Relaxed structures from a DFT study of the etch step (*O)3Si(CH3) + HF(g) → (*O)3SiF + CH4(g) (HF replacing CH3) on α-cristobalite SiO2(101) with 4.9 single silanols per nm²

They can include metastable forms, forms that only their symmetry keeps from distorting, and reference structures, such as a clean host or a free molecule. Many lattices were held, and may come from another functional. Learned potentials proposed many of the starting structures, and made any amorphous part.

A slab (1 C, 1 F, 19 H, 63 O and 32 Si atoms), relaxed in r2SCAN+rVV10 with the first 40 atoms held:
116
Lattice="12.8567 0 0 -2.0524 12.6918 0 0 0 22.5" pbc="T T F"
H 7.08 2.814 6
H 3.353 5.987 6
H -0.375 9.16 6
H 8.755 12.333 6
H 1.73 0.184 6.474
H 10.859 3.357 6.474
H 7.132 6.53 6.474
H 3.405 9.703 6.474
O 5.86 1.102 7.332
O 2.133 4.275 7.332
O 11.262 7.448 7.332
O 7.535 10.621 7.332
Si 6.589 2.542 7.355
Si 2.862 5.715 7.355
Si -0.866 8.888 7.355
Si 8.264 12.061 7.355
Si 2.254 0.295 7.843
O 9.267 0.518 7.774
Si 11.383 3.467 7.843
O 5.539 3.691 7.774
Si 7.656 6.64 7.843
O 1.812 6.864 7.774
Si 3.929 9.813 7.843
O 10.941 10.037 7.774
O 0 2.816 7.898
O 9.129 5.989 7.898
O 5.402 9.162 7.898
O 1.675 12.335 7.898
Si 5.232 0.017 8.345
O 2.383 1.84 8.29
Si 1.505 3.19 8.345
O 11.512 5.013 8.29
Si 10.634 6.363 8.345
O 7.785 8.186 8.29
Si 6.907 9.536 8.345
O 4.058 11.358 8.29
O 7.806 2.577 8.414
O 4.078 5.75 8.414
O 0.351 8.923 8.414
O 9.481 12.096 8.414
Si 9.107 1.722 8.845
O 10.41 2.675 8.866
Si 5.379 4.892 8.851
O 6.68 5.849 8.865
Si 1.649 8.065 8.859
O 2.954 9.019 8.866
Si 10.775 11.238 8.851
O -0.772 12.188 8.868
O 5.264 0.63 9.839
O 1.552 3.818 9.831
O 10.676 7.017 9.816
O 6.911 10.168 9.832
O 8.917 1.147 10.341
O 5.203 4.295 10.343
O 10.52 10.68 10.343
O 1.448 7.506 10.363
O 0.149 2.094 11.223
O 9.228 5.33 11.197
Si 4.624 0.369 11.294
Si 0.902 3.528 11.273
Si 10.014 6.746 11.256
O 5.494 8.519 11.302
Si 6.29 9.925 11.301
O 1.797 11.643 11.297
O 3.592 1.57 11.631
O -0.141 4.707 11.624
O 8.992 7.938 11.612
O 5.291 11.143 11.671
Si 9.449 1.369 11.853
Si 5.713 4.519 11.865
Si 1.939 7.666 11.903
O -0.314 10.168 11.936
Si 11.074 10.819 11.856
O 10.907 0.713 12.055
O 7.185 3.899 12.105
O 3.418 7.048 12.079
O 9.594 2.933 12.227
O 5.815 6.081 12.229
Si 8.73 4.293 12.344
O -1.629 12.374 12.3
O 5.788 0.414 12.421
Si 12.449 1.066 12.351
O 2.06 3.533 12.408
O 11.181 6.734 12.375
Si 4.951 7.441 12.394
O 2.029 9.214 12.356
O 7.478 9.945 12.396
Si 1.185 10.589 12.378
Si -0.372 5.853 12.75
O 8.398 0.631 12.83
Si 3.415 2.721 12.753
O 4.674 3.727 12.83
O 0.912 6.829 12.837
Si 8.776 9.057 12.767
O 10.063 10.037 12.845
Si 5.097 12.31 12.766
O -0.244 1.779 13.813
O 8.946 4.984 13.806
O 5.07 8.026 13.895
O 1.249 11.216 13.868
H 1.16 12.167 13.994
H 9.853 4.951 14.147
O 3.199 1.967 14.19
O -0.749 5.137 14.166
H 5.945 8.235 14.243
O 8.441 8.341 14.185
F 4.946 11.685 14.202
H 0.577 1.601 14.284
H -0.414 4.242 14.301
H 8.735 7.43 14.306
H 3.758 2.236 14.923
H 3.056 9.487 15.477
H 3.068 11.031 16.347
C 3.336 9.976 16.408
H 4.412 9.887 16.551
H 2.814 9.512 17.244

A slab (1 C, 1 F, 19 H, 63 O and 32 Si atoms), relaxed in r2SCAN+rVV10 with the first 40 atoms held:
116
Lattice="12.8567 0 0 -2.0524 12.6918 0 0 0 22.5" pbc="T T F"
H 7.08 2.814 6
H 3.353 5.987 6
H -0.375 9.16 6
H 8.755 12.333 6
H 1.73 0.184 6.474
H 10.859 3.357 6.474
H 7.132 6.53 6.474
H 3.405 9.703 6.474
O 5.86 1.102 7.332
O 2.133 4.275 7.332
O 11.262 7.448 7.332
O 7.535 10.621 7.332
Si 6.589 2.542 7.355
Si 2.862 5.715 7.355
Si -0.866 8.888 7.355
Si 8.264 12.061 7.355
Si 2.254 0.295 7.843
O 9.267 0.518 7.774
Si 11.383 3.467 7.843
O 5.539 3.691 7.774
Si 7.656 6.64 7.843
O 1.812 6.864 7.774
Si 3.929 9.813 7.843
O 10.941 10.037 7.774
O 0 2.816 7.898
O 9.129 5.989 7.898
O 5.402 9.162 7.898
O 1.675 12.335 7.898
Si 5.232 0.017 8.345
O 2.383 1.84 8.29
Si 1.505 3.19 8.345
O 11.512 5.013 8.29
Si 10.634 6.363 8.345
O 7.785 8.186 8.29
Si 6.907 9.536 8.345
O 4.058 11.358 8.29
O 7.806 2.577 8.414
O 4.078 5.75 8.414
O 0.351 8.923 8.414
O 9.481 12.096 8.414
Si 1.649 8.063 8.85
Si 10.776 11.239 8.847
Si 9.111 1.722 8.852
O 10.41 2.68 8.863
Si 5.378 4.891 8.853
O 6.68 5.849 8.864
O 2.95 9.023 8.869
O -0.77 12.185 8.869
O 1.537 3.863 9.804
O 10.683 7.025 9.813
O 6.917 10.172 9.829
O 5.218 0.604 9.856
O 5.201 4.299 10.347
O 1.447 7.469 10.339
O 10.533 10.668 10.339
O 8.96 1.156 10.355
O 0.199 2.126 11.226
O 9.207 5.363 11.19
Si 10.004 6.769 11.246
Si 0.897 3.588 11.251
O 5.445 8.57 11.294
Si 6.266 9.968 11.292
Si 4.641 0.441 11.356
O 1.766 11.732 11.467
O -0.182 4.743 11.59
O 8.99 7.976 11.582
O 5.301 11.207 11.644
O 3.638 1.663 11.692
Si 9.472 1.402 11.875
Si 5.707 4.547 11.868
Si 1.942 7.638 11.87
Si 11.051 10.841 11.858
O -0.341 10.162 11.994
O 10.947 0.79 12.12
O 7.175 3.922 12.11
O 3.419 7.037 12.083
O 9.592 2.975 12.225
O 5.842 6.124 12.18
O 2.072 3.69 12.348
Si 8.717 4.324 12.341
O 2.04 9.206 12.271
O -1.622 12.391 12.271
O 5.83 0.461 12.443
Si 12.503 1.113 12.373
O 11.161 6.765 12.38
Si 4.952 7.459 12.372
O 7.449 9.952 12.398
Si 1.172 10.554 12.375
Si -0.393 5.873 12.734
O 8.432 0.656 12.847
Si 3.374 2.835 12.79
O 0.895 6.852 12.824
Si 8.755 9.072 12.751
O 10.033 10.068 12.849
Si 5.124 12.316 12.836
O 4.663 3.81 12.86
O -0.103 1.805 13.827
O 8.937 5.035 13.796
O 5.082 8.033 13.881
O 1.238 11.081 13.946
H 0.821 1.835 14.128
H 9.838 4.977 14.148
O 2.931 2.234 14.225
O -0.754 5.161 14.154
H 8.695 7.399 14.238
H 5.974 8.169 14.225
O 8.435 8.326 14.16
H -0.382 4.286 14.318
H 4.221 10.743 14.487
C 4.987 11.523 14.481
H 0.902 10.456 14.599
H 3.506 1.599 14.694
H 5.94 11.053 14.74
H 1.917 12.228 14.74
F 4.304 0.249 15.296
H 4.741 12.256 15.252

A slab (1 C, 1 F, 19 H, 63 O and 32 Si atoms), relaxed in r2SCAN+rVV10 with the first 40 atoms held:
116
Lattice="12.8567 0 0 -2.0524 12.6918 0 0 0 22.5" pbc="T T F"
H 7.08 2.814 6
H 3.353 5.987 6
H -0.375 9.16 6
H 8.755 12.333 6
H 1.73 0.184 6.474
H 10.859 3.357 6.474
H 7.132 6.53 6.474
H 3.405 9.703 6.474
O 5.86 1.102 7.332
O 2.133 4.275 7.332
O 11.262 7.448 7.332
O 7.535 10.621 7.332
Si 6.589 2.542 7.355
Si 2.862 5.715 7.355
Si -0.866 8.888 7.355
Si 8.264 12.061 7.355
Si 2.254 0.295 7.843
O 9.267 0.518 7.774
Si 11.383 3.467 7.843
O 5.539 3.691 7.774
Si 7.656 6.64 7.843
O 1.812 6.864 7.774
Si 3.929 9.813 7.843
O 10.941 10.037 7.774
O 0 2.816 7.898
O 9.129 5.989 7.898
O 5.402 9.162 7.898
O 1.675 12.335 7.898
Si 5.232 0.017 8.345
O 2.383 1.84 8.29
Si 1.505 3.19 8.345
O 11.512 5.013 8.29
Si 10.634 6.363 8.345
O 7.785 8.186 8.29
Si 6.907 9.536 8.345
O 4.058 11.358 8.29
O 7.806 2.577 8.414
O 4.078 5.75 8.414
O 0.351 8.923 8.414
O 9.481 12.096 8.414
Si 9.106 1.72 8.845
Si 5.374 4.891 8.848
Si 10.777 11.237 8.85
O 10.408 2.676 8.867
O 6.681 5.843 8.866
Si 1.652 8.067 8.852
O 2.954 9.024 8.865
O -0.772 12.188 8.867
O 5.282 0.642 9.832
O 1.522 3.835 9.824
O 10.684 6.99 9.83
O 6.931 10.173 9.83
O 8.922 1.136 10.343
O 5.144 4.295 10.329
O 10.546 10.661 10.341
O 1.474 7.507 10.356
Si 4.641 0.41 11.29
O 0.13 2.154 11.267
Si 0.891 3.585 11.286
O 9.205 5.382 11.282
Si 10.046 6.764 11.29
O 5.532 8.535 11.314
Si 6.317 9.949 11.303
O 1.789 11.693 11.283
O 3.623 1.618 11.612
O -0.136 4.777 11.647
O 9.048 7.99 11.613
O 5.342 11.187 11.663
Si 9.452 1.388 11.846
Si 5.686 4.492 11.841
Si 1.983 7.701 11.883
Si 11.088 10.851 11.854
O 7.154 3.828 11.976
O -0.3 10.192 11.987
O 10.899 0.729 12.088
O 3.457 7.081 12.085
O 9.575 2.952 12.218
O 5.841 6.059 12.199
O -1.623 12.411 12.242
Si 8.662 4.287 12.334
O 2.087 9.264 12.299
Si 1.215 10.62 12.342
O 5.795 0.418 12.422
Si 12.448 1.096 12.375
O 2.077 3.61 12.383
O 11.201 6.747 12.418
Si 5.002 7.431 12.386
O 7.504 9.973 12.403
Si 3.388 2.743 12.757
O 4.667 3.732 12.842
Si -0.313 5.913 12.798
O 0.94 6.93 12.839
Si 8.808 9.093 12.771
Si 5.088 12.29 12.829
O 8.374 0.702 12.867
O 10.085 10.085 12.866
O 8.801 4.948 13.815
O 1.338 11.358 13.797
O -0.266 1.733 13.861
O 5.167 8.002 13.894
H 8.162 1.758 14.17
H 0.631 1.882 14.191
O 3.044 2.019 14.174
H 6.068 8.099 14.228
O 8.459 8.371 14.186
H 3.403 1.133 14.304
O -0.417 5.267 14.275
H 11.883 4.49 14.385
H 8.864 7.512 14.359
H 8.551 4.333 14.521
H 4.165 10.792 14.516
C 4.947 11.555 14.498
H 1.125 10.837 14.576
H 5.888 11.078 14.787
F 8.017 2.399 14.855
H 4.708 12.318 15.244

A slab (1 C, 1 F, 19 H, 63 O and 32 Si atoms), relaxed in r2SCAN+rVV10 with the first 40 atoms held:
116
Lattice="12.8567 0 0 -2.0524 12.6918 0 0 0 22.5" pbc="T T F"
H 7.08 2.814 6
H 3.353 5.987 6
H -0.375 9.16 6
H 8.755 12.333 6
H 1.73 0.184 6.474
H 10.859 3.357 6.474
H 7.132 6.53 6.474
H 3.405 9.703 6.474
O 5.86 1.102 7.332
O 2.133 4.275 7.332
O 11.262 7.448 7.332
O 7.535 10.621 7.332
Si 6.589 2.542 7.355
Si 2.862 5.715 7.355
Si -0.866 8.888 7.355
Si 8.264 12.061 7.355
Si 2.254 0.295 7.843
O 9.267 0.518 7.774
Si 11.383 3.467 7.843
O 5.539 3.691 7.774
Si 7.656 6.64 7.843
O 1.812 6.864 7.774
Si 3.929 9.813 7.843
O 10.941 10.037 7.774
O 0 2.816 7.898
O 9.129 5.989 7.898
O 5.402 9.162 7.898
O 1.675 12.335 7.898
Si 5.232 0.017 8.345
O 2.383 1.84 8.29
Si 1.505 3.19 8.345
O 11.512 5.013 8.29
Si 10.634 6.363 8.345
O 7.785 8.186 8.29
Si 6.907 9.536 8.345
O 4.058 11.358 8.29
O 7.806 2.577 8.414
O 4.078 5.75 8.414
O 0.351 8.923 8.414
O 9.481 12.096 8.414
Si 5.379 4.892 8.849
Si 10.776 11.237 8.85
Si 9.109 1.721 8.85
O 10.409 2.679 8.864
O 6.681 5.847 8.867
Si 1.648 8.064 8.853
O 2.953 9.019 8.867
O -0.773 12.189 8.868
O 5.241 0.629 9.839
O 1.544 3.845 9.816
O 10.68 7.022 9.814
O 6.91 10.169 9.831
O 8.944 1.15 10.349
O 5.199 4.299 10.347
O 1.445 7.483 10.348
O 10.54 10.661 10.339
O 0.189 2.118 11.242
O 9.227 5.347 11.199
Si 4.636 0.401 11.318
Si 0.91 3.566 11.266
Si 10.013 6.761 11.253
O 5.485 8.541 11.31
Si 6.277 9.958 11.301
O 1.785 11.683 11.347
O 3.615 1.617 11.649
O -0.149 4.731 11.622
O 8.991 7.956 11.601
O 5.293 11.177 11.671
Si 9.462 1.376 11.868
Si 5.727 4.531 11.857
Si 1.945 7.656 11.88
Si 11.08 10.824 11.855
O -0.311 10.161 11.981
O 10.935 0.753 12.089
O 7.194 3.915 12.118
O 3.42 7.036 12.071
O 9.603 2.948 12.224
O 5.819 6.093 12.225
Si 8.744 4.305 12.347
O 2.054 9.212 12.304
O -1.618 12.379 12.268
O 5.815 0.452 12.414
Si 12.485 1.083 12.366
O 2.095 3.636 12.369
O 11.176 6.756 12.378
Si 4.948 7.45 12.384
O 7.472 9.96 12.395
Si 1.2 10.582 12.375
Si -0.376 5.876 12.748
O 8.417 0.64 12.842
Si 3.392 2.764 12.767
O 0.91 6.853 12.835
Si 8.771 9.073 12.757
O 10.061 10.049 12.845
Si 5.099 12.309 12.84
O 4.728 3.71 12.859
O -0.155 1.765 13.833
O 8.958 5.002 13.806
O 5.061 8.026 13.894
O 1.315 11.253 13.851
H 0.732 1.678 14.21
O 3.048 2.155 14.23
H 5.707 2.868 14.183
H 9.858 4.951 14.162
O -0.747 5.176 14.173
H 5.948 8.194 14.237
O 8.433 8.347 14.173
H 8.731 7.436 14.285
H -0.357 4.314 14.357
H 4.159 10.775 14.495
C 4.922 11.557 14.499
H 1.166 10.69 14.615
H 3.779 1.764 14.725
H 5.868 11.109 14.814
F 5.846 2.264 14.888
H 4.641 12.319 15.231

A slab (1 C, 1 F, 19 H, 63 O and 32 Si atoms), relaxed in r2SCAN+rVV10 with the first 40 atoms held:
116
Lattice="12.8567 0 0 -2.0524 12.6918 0 0 0 22.5" pbc="T T F"
H 7.08 2.814 6
H 3.353 5.987 6
H -0.375 9.16 6
H 8.755 12.333 6
H 1.73 0.184 6.474
H 10.859 3.357 6.474
H 7.132 6.53 6.474
H 3.405 9.703 6.474
O 5.86 1.102 7.332
O 2.133 4.275 7.332
O 11.262 7.448 7.332
O 7.535 10.621 7.332
Si 6.589 2.542 7.355
Si 2.862 5.715 7.355
Si -0.866 8.888 7.355
Si 8.264 12.061 7.355
Si 2.254 0.295 7.843
O 9.267 0.518 7.774
Si 11.383 3.467 7.843
O 5.539 3.691 7.774
Si 7.656 6.64 7.843
O 1.812 6.864 7.774
Si 3.929 9.813 7.843
O 10.941 10.037 7.774
O 0 2.816 7.898
O 9.129 5.989 7.898
O 5.402 9.162 7.898
O 1.675 12.335 7.898
Si 5.232 0.017 8.345
O 2.383 1.84 8.29
Si 1.505 3.19 8.345
O 11.512 5.013 8.29
Si 10.634 6.363 8.345
O 7.785 8.186 8.29
Si 6.907 9.536 8.345
O 4.058 11.358 8.29
O 7.806 2.577 8.414
O 4.078 5.75 8.414
O 0.351 8.923 8.414
O 9.481 12.096 8.414
Si 1.649 8.063 8.849
Si 10.776 11.238 8.847
Si 9.111 1.722 8.852
O 10.41 2.68 8.863
Si 5.378 4.891 8.854
O 6.68 5.849 8.864
O 2.95 9.023 8.869
O -0.77 12.185 8.869
O 1.536 3.862 9.805
O 10.682 7.026 9.812
O 6.919 10.172 9.829
O 5.22 0.605 9.856
O 5.201 4.301 10.348
O 1.445 7.469 10.339
O 10.534 10.665 10.338
O 8.959 1.156 10.355
O 0.201 2.125 11.23
O 9.214 5.358 11.19
Si 10.006 6.768 11.247
Si 0.899 3.586 11.253
O 5.453 8.565 11.293
Si 6.27 9.965 11.292
Si 4.643 0.439 11.355
O 1.77 11.727 11.461
O -0.18 4.741 11.598
O 8.988 7.971 11.584
O 5.302 11.202 11.644
O 3.639 1.658 11.694
Si 9.473 1.398 11.875
Si 5.709 4.545 11.87
Si 1.945 7.637 11.868
Si 11.054 10.837 11.857
O -0.337 10.158 11.991
O 10.948 0.785 12.116
O 7.179 3.921 12.107
O 3.422 7.035 12.075
O 9.594 2.971 12.228
O 5.844 6.121 12.188
O 2.076 3.688 12.349
Si 8.72 4.321 12.341
O 2.044 9.204 12.271
O -1.619 12.387 12.269
O 5.831 0.457 12.443
Si 12.504 1.108 12.374
O 11.165 6.768 12.377
Si 4.953 7.457 12.371
O 7.453 9.952 12.398
Si 1.175 10.552 12.371
Si -0.391 5.875 12.736
O 8.433 0.652 12.847
Si 3.378 2.832 12.791
O 0.9 6.851 12.825
Si 8.757 9.07 12.752
O 10.037 10.064 12.848
Si 5.125 12.311 12.836
O 4.668 3.806 12.861
O -0.105 1.794 13.831
O 8.938 5.034 13.795
O 5.073 8.035 13.88
O 1.237 11.084 13.94
H 0.818 1.825 14.133
H 9.839 4.977 14.148
O 2.935 2.232 14.227
O -0.757 5.174 14.16
H 8.693 7.398 14.239
H 5.962 8.17 14.231
O 8.439 8.327 14.163
H -0.366 4.312 14.345
H 4.221 10.74 14.488
C 4.99 11.517 14.48
H 0.879 10.472 14.593
H 3.511 1.598 14.695
H 5.943 11.041 14.732
H 1.926 12.226 14.733
F 4.317 0.245 15.29
H 4.752 12.248 15.255

A slab (1 F, 15 H, 63 O and 32 Si atoms), relaxed in r2SCAN+rVV10 with the first 40 atoms held:
111
Lattice="12.8567 0 0 -2.0524 12.6918 0 0 0 22.5" pbc="T T F"
H 7.08 2.814 6
H 3.353 5.987 6
H -0.375 9.16 6
H 8.755 12.333 6
H 1.73 0.184 6.474
H 10.859 3.357 6.474
H 7.132 6.53 6.474
H 3.405 9.703 6.474
O 5.86 1.102 7.332
O 2.133 4.275 7.332
O 11.262 7.448 7.332
O 7.535 10.621 7.332
Si 6.589 2.542 7.355
Si 2.862 5.715 7.355
Si -0.866 8.888 7.355
Si 8.264 12.061 7.355
Si 2.254 0.295 7.843
O 9.267 0.518 7.774
Si 11.383 3.467 7.843
O 5.539 3.691 7.774
Si 7.656 6.64 7.843
O 1.812 6.864 7.774
Si 3.929 9.813 7.843
O 10.941 10.037 7.774
O 0 2.816 7.898
O 9.129 5.989 7.898
O 5.402 9.162 7.898
O 1.675 12.335 7.898
Si 5.232 0.017 8.345
O 2.383 1.84 8.29
Si 1.505 3.19 8.345
O 11.512 5.013 8.29
Si 10.634 6.363 8.345
O 7.785 8.186 8.29
Si 6.907 9.536 8.345
O 4.058 11.358 8.29
O 7.806 2.577 8.414
O 4.078 5.75 8.414
O 0.351 8.923 8.414
O 9.481 12.096 8.414
Si 9.107 1.721 8.846
O 10.41 2.675 8.865
Si 5.379 4.892 8.85
O 6.68 5.849 8.865
Si 1.649 8.065 8.859
O 2.954 9.02 8.866
Si 10.776 11.238 8.851
O -0.772 12.188 8.868
O 5.264 0.63 9.839
O 1.552 3.819 9.83
O 10.678 7.016 9.816
O 6.908 10.169 9.832
O 8.916 1.147 10.342
O 5.202 4.294 10.342
O 10.525 10.68 10.344
O 1.45 7.5 10.36
O 0.15 2.095 11.222
O 9.229 5.33 11.198
Si 4.624 0.372 11.294
Si 0.901 3.53 11.272
Si 10.015 6.746 11.256
O 5.496 8.519 11.305
Si 6.289 9.926 11.302
O 1.795 11.648 11.3
O 3.591 1.574 11.628
O -0.142 4.709 11.623
O 8.993 7.939 11.611
O 5.288 11.141 11.678
Si 9.449 1.369 11.853
Si 5.713 4.518 11.864
Si 1.942 7.665 11.9
O -0.312 10.172 11.947
Si 11.076 10.821 11.859
O 10.907 0.714 12.056
O 7.184 3.898 12.103
O 3.42 7.047 12.082
O 9.593 2.933 12.228
O 5.817 6.08 12.229
Si 8.729 4.293 12.344
O 2.033 9.214 12.344
O -1.629 12.376 12.301
O 5.788 0.418 12.419
Si 12.448 1.067 12.351
O 2.059 3.537 12.406
O 11.181 6.735 12.376
Si 4.953 7.441 12.397
O 7.481 9.949 12.393
Si 1.191 10.588 12.381
Si -0.371 5.855 12.749
O 8.399 0.63 12.83
Si 3.414 2.723 12.751
O 4.674 3.728 12.83
O 0.913 6.831 12.835
Si 8.777 9.058 12.766
O 10.064 10.037 12.846
Si 5.095 12.312 12.769
O -0.244 1.782 13.812
O 8.944 4.985 13.805
O 5.078 8.023 13.897
O 1.274 11.206 13.874
H 1.17 12.154 14.005
H 9.85 4.954 14.148
O 3.191 1.97 14.187
O -0.745 5.138 14.166
H 5.955 8.233 14.239
O 8.438 8.341 14.183
F 4.941 11.695 14.208
H 0.581 1.609 14.279
H -0.414 4.242 14.299
H 8.724 7.428 14.3
H 3.763 2.223 14.916
